Relaxed structures: amorphous SiO2/HfO2 with an oxide layer of 50% B and 50% Na

Each slab has the added oxide between SiO2 below and HfO2 above. Learned potentials melted, quenched and relaxed it. DFT then relaxed only its middle, for up to 12 steps.

A slab (B4Hf24Na4O104Si24), relaxed in r2SCAN:
160
Lattice="10.5 0 0 0 10.5 0 0 0 28" pbc="T T F"
O 4.816 9.271 5.046
O 5.303 1.534 5.172
O 2.946 6.941 5.269
O 7.318 10.379 5.257
O 1.127 8.597 5.36
O 5.71 4.229 5.473
Si 5.718 0.02 5.619
O 1.994 0.681 5.689
O 0.053 6.23 5.836
O 5.503 6.865 5.754
Si 4.252 7.87 5.761
O 3.381 3.003 6.02
O 7.854 5.862 5.971
Si 1.434 7.113 5.955
O 9.991 10.393 5.963
O 0.699 2.908 6.129
Si 5.011 2.874 6.054
O 8.59 2.023 6.247
Si 1.025 9.971 6.188
Si 8.499 0.38 6.269
Si 6.28 5.552 6.26
Si 2.096 2.129 6.445
Si 9.253 5.872 6.804
Si 9.8 2.844 6.976
O 5.594 0.103 7.242
O 3.852 8.416 7.228
O 9.397 4.352 7.343
O 5.571 2.79 7.598
O 1.685 7.072 7.574
O 1.512 9.627 7.718
O 8.112 10.235 7.712
O 6.005 5.307 7.861
O 2.183 1.842 8.05
O 9.069 6.907 8.067
Si 2.499 8.381 8.11
O 10.091 1.973 8.313
Si 6.66 10.375 8.424
Si 5.738 3.947 8.737
Si 0.969 1.946 9.161
O 6.499 8.873 9.189
Si 9.608 7.079 9.571
O 6.725 0.901 9.663
O 4.436 4.419 9.659
O 2.835 8.416 9.67
O 10.447 8.467 9.707
O 0.83 0.611 10.047
O 6.743 4.12 10.034
O 10.466 5.788 10.018
O 1.035 3.29 10.071
O 8.289 7.207 10.499
Si 6.8 7.914 10.485
O 5.756 6.663 10.63
Si 5.516 5.052 10.747
Si 0.141 9.778 10.671
Si 0.362 4.501 10.94
Si 2.753 8.645 11.269
O 9.275 10.045 11.445
Hf 7.314 0.357 11.489
O 9.55 3.99 11.716
O 1.341 9.341 11.714
O 4.027 9.534 11.71
O 6.842 8.818 11.826
O 1.441 5.021 12.014
O 2.858 7.234 12.035
O 5.164 4.681 12.247
O 8.123 1.887 12.377
B 4.341 0.185 12.454
O 5.615 0.641 12.465
Na 9.076 7.935 12.828
Si 8.706 3.274 12.905
Si 1.859 6.275 12.951
O 3.428 0.765 13.242
O 7.508 4.267 13.364
Na 4.922 7.854 13.488
Na 1.223 0.537 13.574
O 0.647 7.161 13.611
Si 5.92 4.43 13.666
O 9.706 3.071 14.161
O 2.67 5.857 14.255
O 5.243 3.193 14.405
O 5.81 5.881 14.438
Hf 4.231 1.55 15.023
B 10.127 2.344 15.239
O 10.153 0.985 15.332
O 2.29 1.549 15.401
Hf 1.608 7.247 15.562
O 3.119 8.451 15.64
O 5.172 0.017 15.747
Na 2.704 4.107 15.697
B 5.39 6.121 15.751
O 0.282 3.002 16.276
O 5.685 7.381 16.253
O 4.766 5.159 16.447
O 0.283 8.434 16.592
Hf 1.064 0.989 16.904
O 4.219 2.539 16.903
O 2.143 5.932 16.869
Hf 4.364 9.235 17.016
O 9.92 5.368 17.097
O 7.072 2.225 17.351
O 2.841 0.03 17.496
O 7.109 5.477 17.477
Hf 5.707 3.718 17.666
O 6.612 9.229 17.774
Si 8.639 5.64 17.992
Hf 0.118 3.702 18.212
Hf 6.386 7.354 18.24
O 1.791 2.345 18.261
O 9.85 1.784 18.394
O 8.587 7.209 18.523
O 4.433 7.684 18.508
Hf 10.445 8.295 18.496
Hf 6.744 0.731 18.561
Hf 3.03 6.145 18.619
Hf 3.58 1.55 18.703
O 0.534 10.273 18.814
O 1.608 7.6 19.003
O 4.861 10.386 18.98
O 8.784 4.462 19.1
O 4.758 4.943 19.07
B 9.914 0.659 19.198
O 5.334 2.356 19.159
O 1.518 4.764 19.157
O 8.653 10.376 19.154
O 3.195 0.886 20.721
O 6.691 0.883 20.723
O 10.195 0.882 20.727
O 3.197 6.136 20.729
O 6.693 6.133 20.732
O 10.192 6.132 20.732
O 3.19 3.61 20.924
O 6.691 3.608 20.923
O 10.196 3.605 20.922
O 3.191 8.861 20.927
O 6.694 8.855 20.922
O 10.192 8.857 20.918
Hf 1.443 4.721 21.216
Hf 4.941 4.723 21.216
Hf 8.445 4.722 21.214
Hf 1.441 9.973 21.208
Hf 4.944 9.97 21.209
Hf 8.442 9.971 21.208
Hf 3.192 2.133 22.308
Hf 6.691 2.135 22.306
Hf 10.193 2.136 22.309
Hf 3.192 7.386 22.313
Hf 6.694 7.384 22.313
Hf 10.193 7.388 22.311
O 1.45 0.84 22.681
O 4.944 0.84 22.681
O 8.436 0.843 22.679
O 1.441 3.28 22.741
O 4.938 3.28 22.737
O 8.444 3.282 22.734
O 1.449 6.093 22.685
O 4.943 6.09 22.691
O 8.444 6.092 22.687
O 1.438 8.533 22.735
O 4.944 8.53 22.735
O 8.444 8.534 22.735

A slab (B4Hf24Na4O104Si24), relaxed in r2SCAN:
160
Lattice="10.5 0 0 0 10.5 0 0 0 28" pbc="T T F"
O 3.835 1.949 5.111
O 5.42 7.312 5.109
O 4.566 9.791 5.193
O 7.179 9.641 5.271
O 4.214 4.76 5.358
O 2.009 0.063 5.544
O 2.869 7.014 5.648
O 0.617 8.298 5.601
O 9.753 10.49 5.602
O 0.619 5.64 5.737
Si 5.799 8.831 5.676
Si 3.579 0.453 5.754
Si 4.319 6.324 5.853
O 7.817 1.751 5.96
Si 3.627 3.347 5.956
Si 8.202 0.136 6.083
O 2.006 3.444 6.134
Si 0.658 9.84 6.099
O 9.778 3.491 6.245
Si 1.352 7.005 6.197
Si 0.667 4.243 6.567
Si 8.435 2.931 6.945
O 3.978 0.544 7.332
O 5.976 8.555 7.269
O 4.425 3.103 7.352
O 7.401 4.099 7.468
O 4.625 6.351 7.456
O 0.725 9.852 7.708
O 8.092 10.269 7.677
O 1.272 7.04 7.83
O 9.27 5.954 8.032
Si 4.677 1.736 8.191
O 0.771 4.534 8.165
O 8.822 2.155 8.311
Si 5.634 7.336 8.282
O 6.238 1.427 8.515
Si 7.938 5.238 8.523
Si 7.788 0.97 8.726
O 6.863 6.361 8.731
Si 0.154 6.358 8.812
Na 3.02 4.74 8.912
Si 0.744 9.119 9.164
O 10.195 7.914 9.346
O 4.9 8.019 9.513
O 3.881 2.025 9.592
O 2.248 8.643 9.678
O 8.218 4.647 10.001
O 0.329 10.351 10.114
O 7.947 0.324 10.211
Na 10.262 3.39 10.182
O 0.623 5.79 10.289
Si 3.693 8.671 10.371
O 4.113 10.206 10.649
O 5.703 4.24 10.76
O 3.731 5.644 10.783
Si 3.631 1.219 11.005
O 7.715 2.503 11.129
Si 7.252 3.999 11.16
O 2.034 1.367 11.351
B 4.703 4.931 11.387
Si 0.659 0.528 11.533
Si 8.249 1.005 11.716
O 9.879 1.508 11.802
O 3.877 7.974 11.815
Si 0.515 6.225 11.857
O 10.133 7.547 12.149
O 4.467 1.705 12.264
Na 5.883 9.14 12.379
O 10.203 4.955 12.469
Si 3.546 6.519 12.516
O 8.659 9.827 12.468
O 7.563 4.727 12.57
O 1.93 6.355 12.559
O 4.614 5.172 12.748
O 0.774 9.877 12.669
Si 9.963 8.936 12.952
O 7.28 1.105 13.08
Si 8.921 4.948 13.441
O 3.917 6.901 14.117
O 4.461 9.758 14.133
Hf 4.612 1.169 14.199
O 9.033 3.549 14.311
O 2.354 4.083 14.307
O 0.665 2.407 14.367
O 8.714 6.14 14.426
B 1.99 2.786 14.513
O 6.783 8.622 14.525
O 9.594 8.792 14.513
B 9.873 2.426 14.609
Hf 7.945 10.249 14.629
O 5.386 3.408 14.661
O 2.865 1.781 14.784
O 9.099 1.442 15.119
Hf 7.173 2.739 15.125
Hf 3.975 4.866 15.125
O 6.366 0.945 15.389
Hf 4.896 8.204 15.479
Hf 8.299 7.502 15.833
O 3.846 6.532 16.532
O 6.45 7.088 16.508
O 8.312 9.561 16.627
O 3.509 3.842 16.692
O 7.397 3.307 16.882
O 4.398 9.491 16.895
O 8.808 6.528 17.389
O 1.149 2.359 17.811
O 0.121 0.245 18.349
Hf 3.071 2.934 18.332
B 1.174 1.104 18.377
O 4.872 2.055 18.451
O 5.472 5.04 18.476
Hf 3.874 6.313 18.511
Hf 7.103 6.497 18.518
Hf 8.761 10.088 18.519
Hf 6.541 3.091 18.666
O 5.345 7.778 18.831
Hf 4.314 9.469 18.823
Na 10.175 3.997 18.878
O 2.463 0.884 18.996
O 7.751 1.231 19.038
O 2.696 4.747 19.139
O 2.885 8.169 19.07
O 7.864 4.662 19.201
O 7.972 8.325 19.16
O 1.15 2.93 20.788
O 6.396 2.946 20.787
O 1.154 6.433 20.789
O 6.399 6.436 20.787
O 1.147 9.939 20.783
O 6.397 9.934 20.78
O 3.674 2.94 20.986
O 8.924 2.94 20.982
O 3.677 6.437 20.983
O 8.929 6.434 20.976
O 3.674 9.939 20.975
O 8.921 9.935 20.986
Hf 2.559 1.188 21.269
Hf 7.812 1.188 21.268
Hf 2.561 4.688 21.274
Hf 7.808 4.688 21.272
Hf 2.562 8.188 21.267
Hf 7.81 8.183 21.268
Hf 5.145 2.939 22.373
Hf 10.395 2.935 22.37
Hf 5.146 6.438 22.372
Hf 10.394 6.434 22.37
Hf 5.145 9.938 22.363
Hf 10.397 9.935 22.368
O 1.188 1.183 22.742
O 6.437 1.19 22.735
O 1.188 4.684 22.744
O 6.439 4.691 22.747
O 1.189 8.19 22.736
O 6.439 8.188 22.739
O 3.998 1.186 22.794
O 9.248 1.189 22.796
O 3.997 4.691 22.803
O 9.247 4.688 22.798
O 3.998 8.192 22.793
O 9.248 8.181 22.796

A slab (B4Hf24Na4O104Si24), relaxed in r2SCAN:
160
Lattice="10.5 0 0 0 10.5 0 0 0 28" pbc="T T F"
O 3.696 0.195 5.056
O 1.957 2.213 5.094
O 0.95 10.071 5.143
O 6.264 9.827 5.256
O 7.103 7.134 5.43
O 8.821 9.131 5.439
Si 2.177 0.62 5.516
O 6.562 4.452 5.524
O 9.173 5.46 5.52
O 1.336 4.87 5.61
O 0.394 7.495 5.771
Si 5.102 0.3 5.913
O 3.919 3.954 5.869
Si 7.304 8.705 5.884
Si 10.387 9.056 5.927
O 5.554 1.892 6.032
Si 2.313 3.588 5.96
Si 7.601 5.665 5.967
Si 0.138 5.901 6.121
Si 5.445 3.518 6.327
O 2.238 0.575 7.125
O 4.855 10.169 7.397
O 2.057 3.175 7.508
O 6.982 8.707 7.498
O 10.259 9.547 7.47
O 7.612 5.646 7.589
O 0.058 5.784 7.735
O 5.776 3.847 7.916
Si 1.889 1.726 8.192
O 4.657 7.613 8.302
Si 5.565 8.991 8.262
O 0.335 1.472 8.588
O 2.022 7.157 8.635
Si 6.919 4.729 8.72
Si 10.296 10.442 8.798
Si 0.875 6.068 9.116
Si 3.495 7.085 9.27
O 2.904 1.501 9.427
O 8.026 3.836 9.498
O 8.837 0.185 9.563
O 3.713 5.56 9.7
O 6.253 5.662 9.825
O 1.454 4.76 9.856
O 5.855 9.206 9.852
O 0.779 9.757 9.875
O 0.122 6.912 10.348
O 3.648 8.059 10.602
Si 3.072 1.681 11.028
Si 2.836 4.83 10.96
Si 8.555 0.694 11.092
Si 8.202 3.754 11.106
Si 5.143 8.414 11.127
O 4.667 1.281 11.378
O 8.727 2.267 11.403
O 2.712 3.201 11.38
Si 5.743 5.465 11.36
Si 0.847 10.045 11.462
O 6.998 0.471 11.573
B 5.619 0.337 11.671
O 9.322 4.737 11.747
O 2.002 0.652 11.763
O 6.802 4.233 11.836
Si 0.871 7.059 11.791
O 5.833 7.095 11.766
O 4.35 4.892 11.869
O 2.081 6.004 11.952
O 9.794 10.467 11.958
O 1.202 8.627 12.165
O 5.195 9.616 12.244
Si 9.252 5.547 13.132
O 10.353 6.752 13.065
O 7.812 6.184 13.354
Na 6.035 3.561 14.098
O 9.685 4.704 14.432
O 5.797 5.902 14.411
B 6.986 6.64 14.364
Na 9.416 8.854 14.446
O 3.508 5.212 14.672
Na 5.516 9.254 14.662
B 4.484 6.22 14.791
Na 1.21 5.759 14.979
O 7.427 7.68 15.103
O 4.255 2.678 15.211
O 8.056 3.067 15.174
O 1.517 3.298 15.161
O 4.202 7.458 15.225
Si 3.064 3.741 15.291
B 9.1 3.881 15.371
O 9.625 3.928 16.664
O 3.016 4.013 16.928
O 5.993 9.051 16.941
O 9.666 9.104 16.854
O 6.168 1.267 17.032
O 9.662 1.417 17.009
O 6.128 3.785 17.044
O 9.644 6.607 17.012
O 2.484 9.075 17.028
O 2.612 1.431 17.13
Hf 0.887 2.553 17.141
O 2.38 6.564 17.087
O 6.058 6.558 17.192
Hf 7.801 2.564 17.275
Hf 4.259 7.839 17.314
Hf 7.759 7.816 17.26
Hf 4.501 2.551 17.381
Hf 0.809 7.928 17.53
O 0.879 4.054 18.493
Hf 9.624 5.245 18.51
Hf 6.081 10.379 18.534
Hf 9.588 10.493 18.505
Hf 6.125 5.14 18.578
Hf 2.655 5.21 18.58
Hf 2.58 10.474 18.555
O 7.976 4.03 18.691
O 7.855 9.284 18.671
O 4.306 9.294 18.777
O 4.391 4.009 18.901
O 0.788 9.326 18.927
O 0.826 1.343 18.959
O 4.395 1.277 19.005
O 7.879 1.303 18.973
O 4.262 6.572 18.977
O 7.905 6.566 18.965
O 0.799 6.561 19.068
O 2.594 0.164 20.675
O 6.098 0.165 20.675
O 9.597 0.164 20.676
O 2.601 5.415 20.675
O 6.103 5.415 20.672
O 9.598 5.414 20.674
O 2.602 2.692 20.875
O 6.104 2.693 20.872
O 9.601 2.692 20.874
O 2.601 7.943 20.87
O 6.1 7.942 20.867
O 9.601 7.942 20.87
Hf 0.85 1.58 21.161
Hf 4.354 1.582 21.16
Hf 7.851 1.58 21.162
Hf 0.851 6.831 21.157
Hf 4.35 6.831 21.155
Hf 7.851 6.83 21.155
Hf 2.602 4.166 22.262
Hf 6.104 4.17 22.26
Hf 9.601 4.166 22.262
Hf 2.6 9.418 22.26
Hf 6.099 9.415 22.259
Hf 9.599 9.417 22.26
O 0.848 0.212 22.634
O 4.348 0.213 22.632
O 7.849 0.213 22.636
O 0.852 5.462 22.63
O 4.354 5.463 22.629
O 7.851 5.466 22.633
O 0.851 3.02 22.689
O 4.355 3.022 22.686
O 7.852 3.023 22.686
O 0.85 8.271 22.682
O 4.351 8.271 22.683
O 7.848 8.272 22.679

A slab (B4Hf24Na4O104Si24), relaxed in r2SCAN:
160
Lattice="10.5 0 0 0 10.5 0 0 0 28" pbc="T T F"
O 8.274 3.358 5.076
O 6.327 1.685 5.157
O 5.627 4.313 5.392
O 10.084 5.055 5.485
O 4.597 10.316 5.517
O 1.891 0.118 5.616
Si 6.782 3.162 5.648
O 0.167 2.249 5.791
Si 9.652 3.538 5.932
O 1.067 7.062 5.938
O 9.786 10.264 5.917
O 9.02 7.674 5.958
O 7.184 9.766 6.02
Si 5.993 0.391 6.085
O 3.303 5.57 6.233
O 3.271 8.268 6.157
Si 3.222 9.884 6.238
Si 0.534 0.724 6.32
Si 10.114 6.482 6.296
Si 8.67 9.215 6.448
Si 2.508 6.942 6.65
Si 4.653 4.762 6.657
O 6.888 3.154 7.276
O 4.352 3.371 7.494
O 9.363 3.619 7.515
O 5.704 0.952 7.609
O 5.41 5.811 7.623
O 3.261 10.345 7.79
O 0.81 0.624 7.949
O 9.987 6.098 7.888
Si 5.638 2.513 8.082
O 8.748 9.251 8.07
O 2.224 7.022 8.242
Si 9.175 4.836 8.554
O 6.569 7.898 8.568
Si 2.168 0.381 8.839
O 7.698 5.417 8.818
Si 6.348 6.304 8.823
Si 7.71 8.853 9.223
O 1.658 9.442 9.518
O 5.645 2.685 9.633
Si 1.995 7.852 9.649
Na 3.221 3.888 9.687
O 7.122 10.236 9.801
O 9.932 4.62 9.946
O 2.541 1.429 10.009
O 5.754 6.101 10.338
O 0.809 7.016 10.353
O 3.41 7.89 10.485
O 8.378 8.043 10.467
Si 0.499 5.465 10.882
O 1.82 4.662 11.08
Si 5.75 2.71 11.291
Si 6.68 10.459 11.348
O 4.583 4.029 11.544
O 5.398 9.474 11.514
Si 3.027 1.152 11.598
O 6.915 3.94 11.621
Si 5.792 5.119 11.643
O 6.843 1.508 11.693
O 4.525 1.625 11.698
Si 3.933 8.816 11.712
O 2.915 10.074 11.918
Si 8.352 8.306 12.07
O 10.162 5.71 12.293
O 7.845 9.827 12.309
O 2.169 1.99 12.685
O 9.809 8.292 12.721
O 7.402 7.263 12.806
Na 9.745 0.541 12.906
Na 2.808 4.206 13.002
O 4.013 7.875 13.017
O 5.681 5.792 13.122
O 1.544 7.29 13.248
Si 10.486 6.927 13.318
B 6.407 6.834 13.655
B 2.05 1.641 14.063
Si 2.902 7.378 14.093
O 1.228 0.579 14.267
Na 8.497 4.613 14.643
O 3.054 5.804 14.643
O 9.897 6.474 14.743
O 9.367 1.766 14.89
O 6.262 7.27 14.911
O 2.65 2.373 15.027
O 2.86 8.368 15.309
O 9.869 9.137 15.516
Hf 0.142 0.355 15.886
B 8.533 1.888 15.94
B 3.08 5.57 15.999
O 7.61 2.901 16.062
Hf 9.64 7.449 16.522
O 2.224 4.69 16.648
O 8.072 6.032 16.707
O 3.994 6.352 16.723
O 4.679 1.405 16.91
Hf 6.262 7.625 16.877
O 8.714 0.947 16.968
O 1.078 6.968 17.019
Hf 2.933 2.652 17.093
O 1.467 9.744 17.064
O 4.646 3.917 17.206
O 7.933 8.654 17.199
O 4.74 8.954 17.198
O 0.995 1.757 17.302
Hf 2.751 8.156 17.3
Hf 6.194 2.684 17.449
Hf 4.735 0.033 18.54
O 6.159 6.433 18.467
Hf 8.061 10.218 18.542
Hf 4.396 5.39 18.619
Hf 8.253 5.387 18.623
Hf 1.109 5.515 18.555
O 9.76 6.713 18.617
Hf 1.381 0.327 18.721
O 6.534 1.155 18.653
O 3.099 1.397 18.772
O 2.813 6.663 18.892
O 6.606 3.941 18.995
O 2.751 4.055 19.05
O 9.903 4.193 18.959
O 9.966 9.81 19.022
O 6.365 9.242 19.148
O 2.922 9.376 19.071
O 1.151 0.01 20.718
O 4.652 0.014 20.72
O 8.143 0.014 20.719
O 1.151 5.261 20.723
O 4.653 5.265 20.724
O 8.144 5.266 20.725
O 1.155 2.735 20.914
O 4.656 2.737 20.919
O 8.154 2.738 20.917
O 1.154 7.984 20.916
O 4.654 7.986 20.92
O 8.153 7.987 20.917
Hf 9.905 3.85 21.205
Hf 2.905 3.85 21.205
Hf 6.404 3.855 21.208
Hf 2.906 9.099 21.202
Hf 6.403 9.104 21.205
Hf 9.904 9.098 21.201
Hf 1.154 1.263 22.301
Hf 4.655 1.264 22.305
Hf 8.153 1.265 22.303
Hf 1.154 6.513 22.306
Hf 4.655 6.514 22.309
Hf 8.152 6.516 22.308
O 2.904 2.409 22.731
O 6.405 2.412 22.732
O 9.906 2.41 22.73
O 2.904 5.219 22.679
O 6.402 5.221 22.687
O 9.903 5.22 22.676
O 2.903 7.662 22.733
O 6.405 7.663 22.734
O 9.905 7.662 22.731
O 2.903 10.469 22.674
O 6.402 10.47 22.681
O 9.902 10.469 22.671

A slab (B4Hf24Na4O104Si24), relaxed in r2SCAN:
160
Lattice="10.5 0 0 0 10.5 0 0 0 29" pbc="T T F"
O 10.432 10.447 5.426
O 2.629 0.649 5.527
O 0.204 5.222 5.524
O 7.85 9.579 5.549
O 2.8 4.302 5.643
O 0.784 2.546 5.704
O 8.093 5.905 5.715
O 5.471 4.987 5.755
O 6.049 7.687 5.908
O 9.876 7.841 5.877
O 5.212 10.276 5.923
Si 1.084 0.961 6.007
Si 1.238 4.073 6.105
Si 9.383 9.387 6.119
O 4.524 2.376 6.239
Si 6.55 6.152 6.222
Si 9.622 6.257 6.224
Si 4.257 4.004 6.338
Si 6.425 9.243 6.307
Si 4.026 0.804 6.395
O 1.032 0.646 7.595
O 1.184 4.244 7.717
O 9.28 9.691 7.724
O 6.723 6.075 7.816
O 9.85 6.064 7.843
O 3.598 0.367 7.928
O 4.113 4.438 7.896
O 6.734 9.429 7.909
Si 2.177 0.593 8.717
Si 0.467 5.274 8.737
Si 8.024 10.09 8.672
O 7.815 1.216 8.763
O 1.576 6.559 8.949
O 5.628 2.714 9.042
O 1.833 9.471 9.203
Si 4.765 4.032 9.322
Na 4.288 8.928 9.263
Si 6.76 6.255 9.473
Si 6.91 2.057 9.827
Si 1.391 7.956 9.835
O 2.297 1.583 9.941
O 10.127 4.912 10.002
O 5.803 5.044 9.984
O 8.181 6.375 10.145
O 5.774 7.453 10.148
O 8.002 9.532 10.177
O 10.399 7.768 10.43
O 3.668 3.74 10.457
O 7.817 3.145 10.563
O 6.435 0.974 10.947
O 2.613 7.905 10.893
Si 9.739 6.337 11.002
Si 2.831 2.543 11.166
Si 7.193 10.133 11.471
B 8.329 3.472 11.793
Si 5.559 7.628 11.793
O 1.647 3.259 11.91
O 0.578 5.741 11.925
O 9.642 3.403 12.027
O 5.997 9.169 11.977
O 3.745 1.757 12.245
B 2.826 7.874 12.259
Si 0.473 4.234 12.463
O 8.977 6.667 12.457
O 4.129 7.389 12.486
O 6.42 6.585 12.684
O 8.246 10.307 12.653
O 7.476 3.896 12.776
Na 4.617 4.776 13.154
O 2.005 8.31 13.19
Si 7.816 6.79 13.507
Si 3.49 1.463 13.866
O 2.104 0.704 14.027
O 0.547 4.244 14.05
Si 8.543 9.685 14.138
O 7.817 8.197 14.286
Si 7.555 4.009 14.405
O 10.094 9.492 14.376
O 4.706 0.589 14.527
O 2.921 5.662 14.477
O 3.521 2.928 14.611
O 6.06 3.663 14.803
O 7.79 5.667 14.751
Hf 1.506 9.476 14.822
O 8.713 3.134 15.073
O 7.841 0.142 15.202
O 3.695 8.992 15.164
Hf 1.922 4.131 15.39
B 4.582 9.999 15.394
Hf 3.425 6.925 15.874
O 0.323 2.549 16.115
B 9.586 3.186 16.155
O 1.708 7.908 16.265
Hf 4.911 3.228 16.39
O 5.382 7.212 16.432
O 5.335 9.97 16.529
O 3.736 4.875 16.719
O 1.292 10.347 16.718
O 1.166 5.236 16.781
O 3.458 1.912 17.03
Hf 7.266 6.555 16.997
Hf 7.319 0.169 17.066
O 6.17 1.877 17.337
O 9.216 3.835 17.283
O 6.302 4.784 17.34
O 7.357 8.641 17.487
O 9.021 0.884 17.827
Hf 0.426 1.338 17.853
O 8.947 6.348 17.931
O 3.558 7.251 18.123
Hf 1.918 8.727 18.139
Hf 5.222 8.579 18.232
Hf 0.012 5.141 18.328
Hf 4.69 5.365 18.507
O 3.568 9.908 18.506
Hf 4.509 1.326 18.572
Na 7.537 3.294 18.613
O 4.641 3.384 18.741
Na 9.279 8.485 18.718
O 0.879 3.142 18.913
O 0.91 6.999 18.917
O 6.237 6.786 18.957
O 6.131 10.416 18.972
O 0.773 10.155 19.068
O 4.881 8.523 20.417
O 10.126 5.06 20.512
O 4.75 5.357 20.557
O 10.129 1.457 20.71
O 2.098 8.532 20.699
O 10.112 8.455 20.74
O 2.115 1.414 20.845
O 4.91 1.566 20.756
O 2.176 5.07 20.759
Hf 1.275 3.278 20.986
O 7.37 4.771 21.048
Hf 1.069 6.732 21.005
Hf 6.102 10.227 20.992
Hf 0.987 10.228 21.069
Hf 6.311 6.597 21.176
O 7.346 8.623 21.219
O 7.421 1.138 21.644
Hf 6.223 3.076 22.134
Hf 3.585 8.505 22.113
Hf 8.949 4.956 22.232
Hf 3.705 5.206 22.267
Hf 9.008 8.298 22.27
Hf 3.637 1.319 22.366
Hf 9.182 1.619 22.365
O 2.862 3.283 22.437
O 10.446 3.282 22.512
O 4.934 7.035 22.55
O 10.255 6.708 22.574
O 2.442 6.823 22.603
O 4.881 10.042 22.562
O 7.815 6.648 22.693
O 2.331 10.165 22.675
O 9.854 10.193 22.718
O 8.033 3.228 23.074
O 5.394 4.561 23.054
O 5.163 2.009 23.374

A slab (B4Hf24Na4O104Si24), relaxed in r2SCAN:
160
Lattice="10.5 0 0 0 10.5 0 0 0 29" pbc="T T F"
O 8.019 7.15 5.494
O 6.321 9.27 5.599
O 5.318 6.712 5.746
O 8.17 0.663 5.949
O 4.869 4.063 5.887
O 5.598 1.404 6.121
O 0.346 6.641 6.141
Si 6.573 7.713 6.072
O 3.066 2.214 6.299
Si 6.651 0.181 6.386
O 2.818 5.676 6.393
O 0.367 1.914 6.537
Si 4.449 5.534 6.487
Si 9.285 6.987 6.533
Si 4.62 2.615 6.619
O 8.524 3.012 6.718
Si 9.27 1.555 6.814
O 1.88 10.378 6.864
Si 1.857 1.486 7.096
Si 1.638 6.504 7.143
O 9.398 8.479 7.185
O 8.886 5.684 7.415
O 2.342 7.92 7.463
O 6.735 7.722 7.692
Si 8.494 4.187 7.831
O 6.513 10.289 7.984
O 9.37 0.597 8.138
O 4.791 5.529 8.082
Si 1.972 9.331 8.098
O 4.869 2.918 8.221
Si 9.541 9.507 8.441
O 7.057 4.287 8.531
O 1.124 5.967 8.61
O 2.27 1.735 8.684
Si 6.81 8.898 8.802
O 9.59 3.572 8.859
Si 5.484 4.293 8.876
O 0.569 9.319 8.934
O 3.149 9.835 9.09
O 8.351 9.003 9.403
Si 1.237 5.643 10.177
O 5.986 8.879 10.169
Si 2.063 1.938 10.293
O 2.52 4.723 10.292
Si 9.871 3.461 10.431
O 5.185 4.351 10.438
O 0.579 2.442 10.66
Si 3.292 9.988 10.691
O 10.391 4.962 10.846
O 4.635 0.3 11.101
O 2.073 0.477 11.09
O 3.207 2.696 11.13
O 1.403 6.947 11.136
O 8.584 2.953 11.232
O 7.255 0.615 11.325
Si 3.809 4.33 11.344
Si 6.041 10.043 11.328
O 3.319 8.625 11.533
O 3.79 5.98 11.913
Si 2.772 7.191 12.014
Si 7.886 1.85 12.204
O 6.019 9.236 12.713
O 6.687 2.633 12.927
O 4.291 3.835 12.899
O 8.987 1.317 13.232
Na 2.701 1.665 13.208
Na 10.414 6.523 13.189
O 2.179 7.35 13.525
Si 5.411 3.119 13.777
B 6.636 9.297 13.92
B 9.698 0.883 14.347
O 4.682 1.756 14.396
O 7.317 8.225 14.369
O 6.577 10.432 14.712
B 2.606 7.21 14.821
O 9.617 10.106 14.754
O 10.147 4.918 14.912
O 0.024 1.827 14.969
O 5.903 4.044 15.011
Na 6.088 6.43 15.133
O 3.472 6.158 15.156
Si 5.225 0.554 15.393
O 10.029 7.217 15.495
O 4.157 9.882 15.551
O 2.162 8.04 15.771
Hf 8.657 8.682 15.823
B 10.018 5.921 15.876
Hf 9.85 3.303 16.116
O 8.065 2.695 16.206
O 5.634 1.314 16.796
Si 3.457 5.832 16.768
O 7.697 7.12 16.826
Hf 6.314 3.35 16.871
Hf 2.969 9.246 17.111
O 4.471 4.62 17.218
O 1.975 5.432 17.245
O 9.828 5.418 17.167
O 3.067 1.021 17.33
O 8.164 9.919 17.282
O 4.151 7.144 17.462
O 1.089 9.994 17.743
O 0.235 2.952 17.946
O 7.392 4.505 18.04
O 4.7 9.465 18.278
Hf 1.555 1.426 18.483
Hf 8.134 6.296 18.506
Hf 4.697 0.888 18.742
O 5.501 2.782 18.852
Hf 1.031 4.73 18.877
O 9.469 8.023 19.012
O 2.512 3.19 19.103
O 2.533 8.287 19.086
Hf 7.97 9.593 19.162
Hf 4.292 4.301 19.299
O 6.735 7.998 19.265
Hf 4.689 7.694 19.364
Hf 0.669 8.947 19.399
Na 7.958 2.861 19.583
O 9.883 0.164 19.708
O 6.461 0.416 19.713
O 9.834 5.476 19.718
O 5.684 5.796 19.652
O 2.847 0.579 19.784
O 2.791 5.666 19.764
O 1.006 4.279 21.372
O 4.501 4.28 21.375
O 8.011 4.282 21.374
O 1.001 9.53 21.367
O 4.511 9.531 21.368
O 8.006 9.532 21.367
O 1.01 1.558 21.555
O 4.504 1.559 21.56
O 8.007 1.558 21.561
O 1.007 6.804 21.565
O 4.506 6.806 21.562
O 8.004 6.807 21.563
Hf 2.756 0.44 21.846
Hf 6.256 0.441 21.849
Hf 9.758 0.439 21.847
Hf 2.756 5.687 21.857
Hf 6.255 5.691 21.854
Hf 9.755 5.688 21.857
Hf 1.009 3.023 22.953
Hf 4.505 3.023 22.955
Hf 8.009 3.023 22.953
Hf 1.006 8.274 22.952
Hf 4.507 8.275 22.951
Hf 8.006 8.278 22.952
O 2.752 4.314 23.331
O 6.256 4.317 23.325
O 9.761 4.316 23.331
O 2.754 9.564 23.314
O 6.258 9.57 23.323
O 9.755 9.568 23.322
O 2.756 1.87 23.38
O 6.256 1.877 23.376
O 9.76 1.874 23.374
O 2.758 7.124 23.383
O 6.255 7.127 23.38
O 9.754 7.126 23.38
